Relaxed structures: Al0.875Ga0.125P/In0.125Al0.25Ga0.625P on AlP(110)

Each layer is strained to the substrate's lattice, and an alloy is one quasirandom cell.

Bulk Al0.875Ga0.125P, strained in its (110) plane (14 Al, 2 Ga and 16 P atoms), relaxed in r2SCAN+rVV10:
32
Lattice="7.7259 0 0 0 10.926 0 0 0 7.7203" pbc="T T T"
P 1.932 4.097 0.964
P 5.793 4.096 0.965
Al 3.864 5.464 0.965
Al 7.724 5.464 0.965
P 1.931 9.56 0.965
P 5.794 9.56 0.966
Al 0 10.924 0.964
Al 3.863 10.923 0.964
P 3.864 1.364 2.894
P 7.725 1.364 2.895
Al 1.931 2.73 2.897
Al 5.794 2.73 2.897
P 0 6.831 2.896
P 3.863 6.829 2.895
Al 1.933 8.196 2.895
Al 5.793 8.194 2.895
Al 0 0 4.827
P 1.932 4.099 4.826
P 5.794 4.097 4.825
Al 3.864 5.464 4.825
Al 7.724 5.464 4.825
P 1.931 9.56 4.825
P 5.795 9.561 4.824
Ga 3.864 10.925 4.826
P 0 1.366 6.756
P 3.863 1.366 6.756
Al 1.932 2.73 6.754
Al 5.794 2.73 6.754
P 0.001 6.831 6.754
P 3.862 6.829 6.755
Al 1.933 8.197 6.755
Ga 5.793 8.197 6.754

Bulk In0.125Al0.25Ga0.625P, strained in its (110) plane (4 Al, 10 Ga, 2 In and 16 P atoms), relaxed in r2SCAN+rVV10:
32
Lattice="7.7259 0 0 0 10.926 0 0 0 7.806" pbc="T T T"
P 5.794 4.178 0.882
P 1.936 4.097 0.976
Ga 0.016 5.493 0.959
Ga 3.85 5.492 0.959
P 2.024 9.446 0.967
P 5.707 9.47 0.974
In 0.013 10.913 0.954
Ga 3.852 10.895 0.955
P 3.77 1.271 2.922
Al 1.955 2.759 2.941
In 5.774 2.761 2.939
P 3.862 6.801 2.938
P 7.723 6.826 2.928
Al 1.946 8.17 2.946
Ga 5.775 8.17 2.942
P 0.1 1.361 3.029
P 1.948 4.119 4.878
Ga 0.018 5.496 4.895
Ga 3.85 5.494 4.893
P 1.928 9.531 4.895
P 5.792 9.549 4.88
Al 0.009 10.907 4.902
Ga 3.849 10.9 4.895
P 5.785 4.2 4.972
P 7.721 1.455 6.733
P 3.861 1.361 6.829
Al 1.947 2.765 6.816
Ga 5.771 2.766 6.816
P 3.85 6.825 6.818
P 0.013 6.851 6.83
Ga 1.948 8.174 6.817
Ga 5.776 8.173 6.815

A superlattice of the two layers (36 Al, 24 Ga, 4 In and 64 P atoms), relaxed in r2SCAN:
128
Lattice="7.7259 0 0 0 10.926 0 0 0 31.0525" pbc="T T T"
Al 3.867 0.009 0.942
P 1.934 4.098 0.944
P 5.795 9.569 0.947
Al 7.723 0.009 0.966
P 5.793 4.1 0.979
Al 0 5.463 0.951
Al 3.864 5.465 0.958
P 1.932 9.58 0.96
P 0 1.374 2.892
P 3.865 1.371 2.88
Al 1.933 2.737 2.883
Al 5.794 2.735 2.901
P 0.001 6.837 2.88
P 3.862 6.836 2.883
Al 1.934 8.204 2.881
Al 5.793 8.2 2.877
Al 0.002 0.007 4.816
Ga 3.865 0.004 4.814
P 1.933 4.107 4.812
P 5.795 4.11 4.819
Al 0.001 5.473 4.813
Al 3.864 5.473 4.813
P 1.932 9.566 4.813
P 5.798 9.566 4.81
P 0.001 1.377 6.737
P 3.865 1.374 6.746
Al 1.934 2.74 6.742
Al 5.795 2.74 6.741
P 0.004 6.837 6.744
P 3.862 6.837 6.741
Al 1.934 8.204 6.743
Ga 5.794 8.202 6.742
Al 0.002 0.003 8.655
Al 3.864 0.003 8.675
P 1.935 4.106 8.675
P 5.794 4.108 8.666
Al 0.001 5.474 8.678
Al 3.865 5.475 8.672
P 1.932 9.568 8.67
P 5.797 9.567 8.675
P -0.001 1.367 10.577
P 3.865 1.367 10.609
Al 1.932 2.732 10.604
Al 5.795 2.731 10.583
P 0.002 6.841 10.613
P 3.863 6.85 10.596
Al 1.932 8.211 10.606
Al 5.796 8.207 10.612
Al 7.725 0.013 12.51
P 1.939 4.107 12.53
P 5.789 4.107 12.495
Al 3.866 5.463 12.506
Al 7.725 5.464 12.54
P 1.93 9.575 12.54
Ga 3.867 0.008 12.553
P 5.797 9.565 12.555
P 0.001 1.456 14.365
Al 5.776 2.762 14.427
P 3.854 6.801 14.442
Al 1.947 8.17 14.44
P 3.864 1.363 14.501
Al 1.951 2.762 14.472
P 0.005 6.835 14.468
Ga 5.773 8.166 14.473
P 5.795 4.177 16.306
P 1.934 4.094 16.435
Ga 0.016 5.494 16.416
Ga 3.848 5.49 16.409
P 2.027 9.423 16.413
P 5.706 9.462 16.435
In 0.019 10.901 16.391
Ga 3.848 10.883 16.418
P 3.768 1.265 18.378
Al 1.953 2.752 18.395
In 5.774 2.755 18.37
P 3.86 6.795 18.393
P 7.723 6.819 18.386
Al 1.944 8.163 18.402
Ga 5.775 8.162 18.402
P 0.1 1.35 18.471
P 1.946 4.109 20.333
Ga 0.016 5.485 20.349
Ga 3.85 5.484 20.348
P 1.926 9.525 20.347
P 5.791 9.545 20.335
Ga 3.847 10.894 20.349
P 5.785 4.187 20.416
Al 0.008 10.903 20.354
P 7.72 1.442 22.194
P 3.858 1.354 22.281
Al 1.944 2.755 22.269
Ga 5.77 2.756 22.266
P 0.01 6.842 22.281
P 3.85 6.818 22.273
Ga 1.946 8.168 22.269
Ga 5.776 8.167 22.266
P 5.793 4.164 24.145
P 1.932 4.088 24.232
Ga 0.013 5.482 24.212
Ga 3.849 5.479 24.218
P 2.021 9.439 24.229
P 5.705 9.463 24.232
In 0.011 10.912 24.236
Ga 3.849 10.887 24.21
P 3.766 1.27 26.171
Al 1.952 2.759 26.201
In 5.77 2.763 26.22
P 3.862 6.781 26.204
P 7.721 6.815 26.178
Al 1.946 8.153 26.202
Ga 5.773 8.157 26.194
P 0.099 1.362 26.318
P 1.94 4.111 28.141
Ga 0.017 5.496 28.148
P 1.927 9.517 28.145
P 5.793 9.547 28.117
Ga 3.846 10.89 28.132
Ga 3.849 5.495 28.18
Al 0.012 10.896 28.186
P 5.792 4.192 28.27
P 3.862 1.363 30.051
P 7.725 1.365 30.091
Al 1.931 2.733 30.063
Ga 5.793 2.733 30.107
P 0.006 6.845 30.083
P 3.857 6.853 30.099
Ga 1.931 8.202 30.096
Ga 5.794 8.202 30.063
